Relaxed structures: Pnma Nb2C(100) on P4/mbm Hf3Si2(111)

4 cells of Nb2C(100) on 1 of Hf3Si2(111), with [02-1] along [01-1]; the film is strained by −0.5% and −0.6% in the plane and +0.5% along its normal. The learned potential PET-MAD placed the film on the substrate, for up to three pairs of terminations. DFT then relaxed up to 6 Å on each side of the interface, with the rest of the substrate held and the rest of the film rigid, and the same atoms of each slab alone.

The interface (24 C, 24 Hf, 48 Nb and 16 Si atoms), relaxed in r2SCAN+rVV10:
112
Lattice="7.8799 0 0 -1.6855 7.6975 0 0 0 40.96" pbc="T T F"
Si 7.42 2.057 6.764
Si 0.986 3.857 6.766
Hf 6.297 4.441 7.298
Si 4.191 6.14 7.432
Hf 3.378 3.604 8.113
Hf -1.389 7.473 8.112
Hf 5.4 1.077 8.217
Hf 1.513 6.04 8.216
Si 2.688 1.005 8.79
Hf 0.557 2.722 9.303
Si 5.704 3.322 9.678
Si -0.614 5.262 9.676
Hf 4.576 5.83 10.147
Si 2.469 7.522 10.379
Hf 3.604 2.448 11.128
Hf -0.211 7.5 11.128
Hf 6.481 1.124 11.152
Hf 1.699 4.972 11.151
Si 0.929 2.421 11.906
Hf 6.699 4.121 12.162
Si 4.016 4.669 12.565
Si 5.585 6.63 12.556
Hf 2.893 7.119 13.143
Si 2.465 1.141 13.359
Hf 4.847 2.391 13.907
Hf 0.093 6.273 14.035
Hf -0.219 1.104 14.156
Hf 2.006 3.746 14.181
Si -0.631 3.807 14.738
Hf 5.089 5.46 14.846
Si 5.496 0.272 15.635
Si 2.301 5.908 15.872
Hf 2.727 0.701 16.022
Si 0.617 2.453 16.479
Hf 5.782 2.888 16.603
Si 4.697 5.386 17.258
Hf 5.856 7.682 17.48
Hf 0.085 5.261 17.584
Hf 2.795 3.496 17.679
Hf 4.763 1.206 18.313
Nb 2.861 6.187 18.985
Nb 2.149 0.519 19.053
Nb -0.261 2.454 19.07
Nb 5.362 4.244 19.292
C 0.84 6.211 19.676
C 0.165 0.447 19.776
C 3.247 4.279 19.86
C 5.661 2.28 20.052
Nb 1.231 4.287 20.639
Nb -1.085 6.209 20.672
Nb 6.145 0.347 20.752
Nb 3.611 2.384 20.784
Nb 1.629 7.147 21.714
Nb 0.929 1.365 21.761
Nb 6.421 3.289 21.837
Nb 3.999 5.234 21.774
C 2.908 1.377 22.64
C 0.545 3.336 22.616
C 6.021 5.27 22.615
C 3.606 7.176 22.639
Nb 4.898 1.411 23.505
Nb 2.51 3.349 23.483
Nb 0.131 5.287 23.468
Nb 5.612 7.202 23.479
Nb 2.181 0.487 24.496
Nb -0.211 2.411 24.496
Nb 5.278 4.335 24.496
Nb 2.886 6.26 24.496
C 4.171 0.516 25.357
C 1.78 2.441 25.357
C -0.612 4.365 25.357
C 4.877 6.29 25.357
Nb 6.158 0.539 26.228
Nb 3.767 2.463 26.228
Nb 1.376 4.388 26.228
Nb -1.016 6.312 26.228
Nb 1.023 1.503 27.256
Nb 6.512 3.428 27.256
Nb 4.12 5.352 27.256
Nb 1.729 7.276 27.256
C 6.916 1.479 28.126
C 4.525 3.404 28.126
C 2.134 5.328 28.126
C -0.258 7.252 28.126
Nb 4.929 1.447 28.988
Nb 2.537 3.372 28.988
Nb 0.146 5.296 28.988
Nb 5.635 7.22 28.988
Nb 2.173 0.476 30.009
Nb -0.218 2.4 30.009
Nb 5.27 4.325 30.009
Nb 2.879 6.249 30.009
C 0.188 0.458 30.84
C 5.677 2.382 30.84
C 3.285 4.306 30.84
C 0.894 6.231 30.84
Nb 6.071 0.423 31.672
Nb 3.679 2.348 31.672
Nb 1.288 4.272 31.672
Nb -1.103 6.197 31.672
Nb 0.909 1.342 32.77
Nb 6.397 3.267 32.77
Nb 4.006 5.191 32.77
Nb 1.615 7.115 32.77
C 2.9 1.369 33.644
C 0.509 3.294 33.644
C 5.997 5.218 33.644
C 3.606 7.143 33.644
Nb 4.886 1.392 34.224
Nb 2.495 3.317 34.224
Nb 0.103 5.241 34.224
Nb 5.592 7.165 34.224

The strained slab of Pnma Nb2C(100) alone (24 C and 48 Nb atoms), relaxed in r2SCAN+rVV10:
72
Lattice="7.8799 0 0 -1.6855 7.6975 0 0 0 28" pbc="T T F"
Nb 2.119 0.422 6.442
Nb -0.272 2.347 6.442
Nb 5.216 4.271 6.442
Nb 2.825 6.196 6.442
C 0.123 0.391 7.051
C 5.612 2.315 7.051
C 3.22 4.239 7.052
C 0.829 6.164 7.052
Nb 6.017 0.371 7.924
Nb 3.626 2.295 7.924
Nb 1.235 4.22 7.925
Nb -1.157 6.144 7.925
Nb 0.889 1.344 9.038
Nb 6.378 3.268 9.038
Nb 3.987 5.192 9.038
Nb 1.595 7.117 9.038
C 2.892 1.385 9.871
C 0.501 3.309 9.871
C 5.989 5.233 9.871
C 3.598 7.158 9.871
Nb 4.873 1.398 10.727
Nb 2.481 3.322 10.728
Nb 0.09 5.247 10.728
Nb 5.578 7.171 10.728
Nb 2.154 0.465 11.754
Nb -0.237 2.39 11.754
Nb 5.251 4.314 11.754
Nb 2.86 6.238 11.754
C 4.144 0.495 12.615
C 1.753 2.42 12.615
C -0.639 4.344 12.615
C 4.85 6.268 12.615
Nb 6.131 0.518 13.487
Nb 3.74 2.442 13.487
Nb 1.349 4.366 13.487
Nb -1.042 6.291 13.487
Nb 0.997 1.482 14.514
Nb 6.485 3.406 14.514
Nb 4.094 5.331 14.514
Nb 1.703 7.255 14.514
C 6.889 1.458 15.385
C 4.498 3.382 15.385
C 2.107 5.307 15.385
C -0.285 7.231 15.385
Nb 4.902 1.426 16.246
Nb 2.511 3.35 16.246
Nb 0.12 5.275 16.246
Nb 5.608 7.199 16.246
Nb 2.146 0.455 17.267
Nb -0.245 2.379 17.267
Nb 5.243 4.303 17.267
Nb 2.852 6.228 17.267
C 0.161 0.436 18.098
C 5.65 2.361 18.098
C 3.259 4.285 18.098
C 0.867 6.209 18.098
Nb 6.044 0.402 18.93
Nb 3.653 2.326 18.93
Nb 1.261 4.251 18.93
Nb -1.13 6.175 18.93
Nb 0.882 1.321 20.029
Nb 6.371 3.245 20.029
Nb 3.979 5.17 20.029
Nb 1.588 7.094 20.029
C 2.873 1.348 20.902
C 0.482 3.272 20.902
C 5.971 5.197 20.902
C 3.579 7.121 20.902
Nb 4.859 1.371 21.483
Nb 2.468 3.295 21.483
Nb 0.077 5.219 21.483
Nb 5.565 7.144 21.483

The interface (24 C, 24 Hf, 48 Nb and 16 Si atoms), relaxed in r2SCAN+rVV10:
112
Lattice="7.8799 0 0 -1.6855 7.6975 0 0 0 40.96" pbc="T T F"
Si 7.42 2.057 6.76
Si 0.986 3.857 6.762
Hf 6.297 4.441 7.294
Si 4.191 6.14 7.428
Hf 3.378 3.604 8.11
Hf -1.389 7.473 8.108
Hf 5.4 1.077 8.214
Hf 1.513 6.04 8.212
Si 2.688 1.005 8.786
Hf 0.557 2.722 9.299
Si 5.704 3.322 9.674
Si -0.614 5.262 9.673
Hf 4.576 5.83 10.144
Si 2.469 7.522 10.375
Hf 6.481 1.124 11.149
Hf 3.604 2.448 11.125
Hf 1.699 4.972 11.147
Hf -0.211 7.5 11.125
Si 0.929 2.421 11.903
Hf 6.699 4.121 12.159
Si 5.587 6.635 12.548
Si 4.014 4.67 12.563
Hf 2.894 7.119 13.142
Si 2.468 1.142 13.354
Hf 4.851 2.395 13.9
Hf 0.098 6.271 14.029
Hf -0.218 1.104 14.154
Hf 2.004 3.746 14.189
Si -0.635 3.81 14.739
Hf 5.099 5.475 14.831
Si 5.496 0.285 15.632
Si 2.311 5.922 15.867
Hf 2.718 0.708 16.012
Si 0.6 2.44 16.49
Hf 5.759 2.907 16.599
Si 4.644 5.392 17.23
Hf 5.821 7.669 17.539
Hf 0.097 5.29 17.582
Hf 2.757 3.5 17.704
Hf 4.746 1.221 18.287
Nb 2.851 6.213 19.004
Nb 2.124 0.546 19.058
Nb -0.284 2.466 19.083
Nb 5.332 4.262 19.27
C 0.836 6.242 19.72
C 0.133 0.466 19.819
C 3.239 4.287 19.881
C 5.625 2.298 20.033
Nb 1.224 4.289 20.652
Nb -1.108 6.213 20.667
Nb 6.084 0.364 20.776
Nb 3.587 2.365 20.804
Nb 1.58 7.121 21.735
Nb 0.877 1.348 21.78
Nb 6.359 3.246 21.845
Nb 3.963 5.206 21.791
C 6.757 1.284 22.645
C 1.951 5.162 22.585
C -0.416 7.081 22.585
C 4.352 3.234 22.657
Nb 4.752 1.258 23.489
Nb 2.339 3.221 23.48
Nb -0.018 5.149 23.479
Nb 5.488 7.037 23.488
Nb 2.015 0.315 24.516
Nb -0.377 2.239 24.516
Nb 5.112 4.163 24.516
Nb 2.72 6.088 24.516
C 4.003 0.34 25.388
C 1.611 2.264 25.388
C -0.78 4.189 25.388
C 4.709 6.113 25.388
Nb 5.991 0.37 26.248
Nb 3.6 2.295 26.248
Nb 1.208 4.219 26.248
Nb -1.183 6.144 26.248
Nb 0.866 1.361 27.259
Nb 6.355 3.285 27.259
Nb 3.963 5.21 27.259
Nb 1.572 7.134 27.259
C 2.856 1.391 28.12
C 0.465 3.315 28.12
C 5.953 5.239 28.12
C 3.562 7.164 28.12
Nb 4.844 1.413 28.991
Nb 2.452 3.338 28.991
Nb 0.061 5.262 28.991
Nb 5.55 7.186 28.991
Nb 2.101 0.451 30.02
Nb -0.29 2.376 30.02
Nb 5.199 4.3 30.02
Nb 2.807 6.224 30.02
C 0.116 0.435 30.883
C 5.604 2.359 30.883
C 3.213 4.284 30.883
C 0.821 6.208 30.883
Nb 5.976 0.373 31.683
Nb 3.585 2.298 31.683
Nb 1.193 4.222 31.683
Nb -1.198 6.146 31.683
Nb 0.821 1.308 32.773
Nb 6.309 3.232 32.773
Nb 3.918 5.157 32.773
Nb 1.527 7.081 32.773
C 6.729 1.304 33.648
C 4.338 3.228 33.648
C 1.946 5.153 33.648
C -0.445 7.077 33.648
Nb 4.736 1.275 34.238
Nb 2.345 3.199 34.238
Nb -0.047 5.124 34.238
Nb 5.442 7.048 34.238

The strained slab of Pnma Nb2C(100) alone (24 C and 48 Nb atoms), relaxed in r2SCAN+rVV10:
72
Lattice="7.8799 0 0 -1.6855 7.6975 0 0 0 28" pbc="T T F"
Nb 2.154 0.522 6.475
Nb -0.237 2.447 6.475
Nb 5.251 4.371 6.475
Nb 2.86 6.295 6.475
C 0.154 0.485 7.062
C 5.643 2.41 7.062
C 3.251 4.334 7.062
C 0.86 6.258 7.062
Nb 6.063 0.484 7.959
Nb 3.671 2.408 7.958
Nb 1.28 4.332 7.959
Nb -1.111 6.257 7.959
Nb 0.891 1.401 9.048
Nb 6.38 3.325 9.048
Nb 3.988 5.25 9.048
Nb 1.597 7.174 9.048
C 6.751 1.339 9.868
C 4.359 3.263 9.868
C 1.968 5.188 9.868
C -0.423 7.112 9.868
Nb 4.761 1.316 10.728
Nb 2.37 3.24 10.728
Nb -0.021 5.165 10.728
Nb 5.467 7.089 10.728
Nb 2.017 0.352 11.765
Nb -0.374 2.276 11.765
Nb 5.114 4.2 11.765
Nb 2.723 6.125 11.765
C 4.005 0.377 12.637
C 1.614 2.301 12.637
C -0.777 4.226 12.637
C 4.711 6.15 12.637
Nb 5.994 0.407 13.497
Nb 3.603 2.332 13.497
Nb 1.211 4.256 13.497
Nb -1.18 6.181 13.497
Nb 0.869 1.398 14.508
Nb 6.357 3.322 14.508
Nb 3.966 5.247 14.508
Nb 1.575 7.171 14.508
C 2.859 1.428 15.369
C 0.468 3.352 15.369
C 5.956 5.277 15.369
C 3.565 7.201 15.369
Nb 4.846 1.45 16.24
Nb 2.455 3.375 16.24
Nb 0.064 5.299 16.24
Nb 5.552 7.223 16.24
Nb 2.104 0.488 17.269
Nb -0.287 2.413 17.269
Nb 5.201 4.337 17.269
Nb 2.81 6.261 17.269
C 0.118 0.472 18.132
C 5.607 2.396 18.132
C 3.215 4.321 18.132
C 0.824 6.245 18.132
Nb 5.979 0.41 18.932
Nb 3.587 2.335 18.932
Nb 1.196 4.259 18.932
Nb -1.195 6.183 18.932
Nb 0.824 1.345 20.022
Nb 6.312 3.269 20.022
Nb 3.921 5.194 20.022
Nb 1.529 7.118 20.022
C 6.732 1.341 20.897
C 4.34 3.265 20.897
C 1.949 5.19 20.897
C -0.442 7.114 20.897
Nb 4.739 1.312 21.486
Nb 2.347 3.236 21.486
Nb -0.044 5.161 21.486
Nb 5.445 7.085 21.486

The interface (24 C, 24 Hf, 48 Nb and 16 Si atoms), relaxed in r2SCAN+rVV10:
112
Lattice="7.8799 0 0 -1.6855 7.6975 0 0 0 40.96" pbc="T T F"
Si -0.419 2.091 6.729
Hf 6.304 4.412 7.16
Si 4.144 6.091 7.262
Hf -1.397 7.473 7.943
Hf 3.405 3.594 8.039
Hf 5.386 1.054 8.075
Hf 1.518 6.068 8.123
Si 2.675 1.007 8.642
Hf 0.555 2.746 9.127
Si 5.695 3.321 9.549
Si -0.617 5.259 9.512
Hf 4.58 5.828 9.99
Si 2.47 7.525 10.243
Hf 6.485 1.121 11.007
Hf 3.608 2.446 10.992
Hf 1.702 4.972 10.992
Hf -0.214 7.496 10.976
Si 0.93 2.417 11.748
Hf 6.706 4.119 12.018
Si 4.016 4.711 12.466
Si 5.549 6.615 12.466
Hf 2.851 7.155 12.933
Si 2.462 1.173 13.174
Hf -0.2 1.149 13.946
Hf 4.803 2.465 13.888
Hf 1.935 3.822 13.933
Hf 0.023 6.323 13.956
Si -0.687 3.787 14.646
Hf 5.041 5.44 14.931
Si 5.548 0.203 15.371
Si 2.291 6.031 15.56
Hf 2.812 0.809 15.796
Si 0.767 2.487 16.269
Hf 6.006 2.497 16.614
Hf 3.26 3.695 16.626
Hf -1.631 7.565 16.855
Hf 0.214 4.976 17.245
Si 5.273 5.173 17.689
Hf 4.766 0.149 18.068
Si 2.402 1.996 18.517
Nb 7.523 1.477 19.134
Nb 2.763 5.079 19.118
Nb 0.369 7.186 19.135
Nb 5.084 3.164 19.23
C 0.708 5.132 19.693
C 6.277 7.185 19.838
C 5.526 1.218 19.951
C 3.113 3.172 20.028
Nb 6.63 5.145 20.619
Nb 1.113 3.235 20.745
Nb 4.327 7.011 20.716
Nb 3.578 1.244 20.863
Nb 0.824 0.296 21.838
Nb 6.311 2.217 21.825
Nb 3.907 4.152 21.849
Nb 1.511 6.069 21.772
C 5.921 4.195 22.626
C 2.807 0.311 22.701
C 0.425 2.266 22.668
C 3.508 6.113 22.653
Nb 4.806 0.338 23.538
Nb 2.402 2.279 23.544
Nb 0.012 4.219 23.5
Nb 5.506 6.131 23.503
Nb 7.564 1.341 24.538
Nb 5.173 3.266 24.538
Nb 2.781 5.19 24.538
Nb 0.39 7.114 24.538
C 1.674 1.371 25.399
C -0.717 3.296 25.399
C 4.772 5.22 25.399
C 2.38 7.144 25.399
Nb 3.662 1.394 26.271
Nb 1.27 3.318 26.271
Nb -1.121 5.243 26.271
Nb 4.368 7.167 26.271
Nb 0.918 0.434 27.298
Nb 6.407 2.358 27.298
Nb 4.015 4.282 27.298
Nb 1.624 6.207 27.298
C 6.811 0.41 28.169
C 4.42 2.334 28.169
C 2.028 4.258 28.169
C -0.363 6.183 28.169
Nb 4.824 0.378 29.03
Nb 2.432 2.302 29.03
Nb 0.041 4.226 29.03
Nb 5.53 6.151 29.03
Nb 7.556 1.331 30.051
Nb 5.165 3.255 30.051
Nb 2.773 5.179 30.051
Nb 0.382 7.104 30.051
C 5.572 1.312 30.883
C 3.18 3.237 30.883
C 0.789 5.161 30.883
C 6.277 7.085 30.883
Nb 3.574 1.278 31.714
Nb 1.183 3.202 31.714
Nb 6.672 5.127 31.714
Nb 4.28 7.051 31.714
Nb 0.804 0.273 32.813
Nb 6.292 2.197 32.813
Nb 3.901 4.121 32.813
Nb 1.51 6.046 32.813
C 2.795 0.3 33.686
C 0.404 2.224 33.686
C 5.892 4.149 33.686
C 3.501 6.073 33.686
Nb 4.781 0.322 34.267
Nb 2.389 2.247 34.267
Nb -0.002 4.171 34.267
Nb 5.487 6.096 34.267
